Relaxed structures from a DFT study of Si on Hf's site next to a vacancy of O in HfO2 (P21/c); on the O site with 3 Hf at a mean 2.08 Å

They can include metastable forms, forms that only their symmetry keeps from distorting, and reference structures, such as a clean host or a free molecule. Many lattices were held, and may come from another functional. Learned potentials proposed many of the starting structures, and made any amorphous part.

A supercell with the defect (47 Hf, 95 O and 1 Si atoms, charge -1, net moment 1 μB), relaxed in HSE06:
143
Lattice="-4.2489 10.3633 -5.2169 4.2489 10.3633 5.2169 11.0918 -5.1816 -5.2374" pbc="T T T"
O 6.018 6.629 -7.806
O 6.517 3.724 -7.668
O 6.697 9.065 -7.733
O 8.556 6.067 -7.184
O 8.495 11.253 -7.054
O 8.482 0.869 -7.048
O 3.32 6.033 -7.022
Hf 5.122 4.98 -6.802
Hf 5.094 10.132 -6.777
Hf 7.263 7.539 -6.35
Hf 7.285 2.371 -6.343
Hf 2.204 7.554 -6.314
O 9.036 3.482 -6.091
O 8.99 -1.687 -6.031
O 3.894 3.483 -6.006
O 3.904 8.645 -6.02
O 9.02 8.632 -6.049
O -1.224 8.692 -5.965
O 10.763 -3.806 -5.486
O 5.742 1.256 -5.357
O 10.85 1.255 -5.358
O 5.736 6.426 -5.284
O 10.88 6.435 -5.331
O 0.592 6.476 -5.316
O 0.637 11.63 -5.343
O 5.733 11.609 -5.348
O 10.874 11.566 -5.346
O 6.228 3.923 -5.094
O 1.104 9.119 -5.103
O 6.223 9.083 -5.136
O 8.089 6.821 -4.517
O 8.057 1.722 -4.435
O 2.922 6.897 -4.416
O -2.099 11.999 -4.408
O 2.932 12.082 -4.426
O 8.062 12.065 -4.443
Hf 4.656 2.812 -4.16
Hf 9.762 2.8 -4.154
Hf -0.439 7.957 -4.162
Hf 9.752 7.978 -4.163
Hf 9.816 -2.459 -4.141
Hf 4.653 7.976 -4.144
Hf -0.423 13.205 -4.132
Hf 4.651 13.175 -4.145
Hf 9.791 13.223 -4.148
Hf 6.902 0.206 -3.712
Hf 11.984 0.21 -3.713
Hf 1.765 5.387 -3.683
Hf 6.864 5.392 -3.705
Hf 12.009 5.399 -3.676
Hf 1.761 10.593 -3.705
Hf 6.879 10.586 -3.723
Hf 11.98 10.578 -3.713
Hf 6.866 15.765 -3.701
Si -2.528 10.59 -3.554
O 8.607 -0.888 -3.422
O 3.466 4.291 -3.388
O 8.583 4.293 -3.427
O 8.563 9.446 -3.421
O 3.455 9.481 -3.417
O 3.467 14.677 -3.411
O 8.548 14.678 -3.423
O 10.421 1.34 -2.75
O 10.415 11.636 -2.761
O 5.323 1.329 -2.742
O 0.208 6.509 -2.727
O 5.298 6.512 -2.711
O 10.408 6.511 -2.744
O 0.215 11.719 -2.713
O 5.305 11.69 -2.749
O 5.281 16.885 -2.725
O 5.791 -1.336 -2.503
O 0.666 3.827 -2.491
O 5.779 3.846 -2.492
O 10.883 3.848 -2.516
O 0.564 9.019 -2.522
O 5.775 9.02 -2.523
O 10.897 9.018 -2.52
O 0.682 14.226 -2.491
O 5.766 14.205 -2.506
O 2.52 0.888 -1.834
O 7.627 0.87 -1.824
O 2.503 6.046 -1.805
O 7.627 6.074 -1.84
O 12.717 6.064 -1.832
O 2.493 11.22 -1.81
O 7.619 11.239 -1.843
O 2.498 16.423 -1.789
Hf 9.339 10.146 -1.554
Hf 4.222 -0.204 -1.539
Hf -0.91 4.946 -1.516
Hf 4.214 4.95 -1.515
Hf 9.335 4.968 -1.546
Hf 4.223 10.148 -1.545
Hf -0.901 15.323 -1.517
Hf 4.21 15.34 -1.539
Hf -0.826 10.162 -1.437
Hf 1.293 2.34 -1.081
Hf 6.449 2.37 -1.106
Hf 11.56 2.379 -1.088
Hf 1.325 7.537 -1.079
Hf 6.437 7.556 -1.095
Hf 11.562 7.56 -1.093
Hf 6.461 12.746 -1.101
Hf 1.343 12.751 -1.075
Hf 1.281 17.972 -1.068
O 3.031 3.464 -0.764
O 8.146 3.47 -0.811
O 13.166 3.539 -0.794
O 3.028 8.652 -0.813
O 8.143 8.657 -0.806
O 3.055 13.819 -0.815
O 4.874 6.439 -0.111
O 9.976 6.441 -0.13
O 4.884 11.629 -0.145
O 0.134 19.352 -0.044
O 0.259 3.927 0.12
O 5.365 3.935 0.116
O 10.438 3.927 0.105
O 0.264 9.094 0.129
O 5.346 9.112 0.079
O 10.456 9.112 0.097
O 0.242 14.258 0.119
O 5.351 14.312 0.107
O 2.075 6.894 0.783
O 7.183 6.904 0.789
O 12.281 6.905 0.788
O 2.089 12.079 0.799
O 7.198 12.071 0.771
O 2.045 17.355 0.867
Hf 3.787 7.998 1.075
Hf 8.903 7.993 1.067
Hf 3.802 13.168 1.077
Hf 6.009 5.423 1.543
Hf 6.012 10.577 1.504
O 2.619 4.305 1.807
O 2.612 9.477 1.826
O 7.726 9.478 1.815
O 2.627 14.686 1.788
O 4.471 11.687 2.448
O 4.433 6.535 2.496
O 4.952 9.042 2.669
Hf 3.376 10.15 3.729
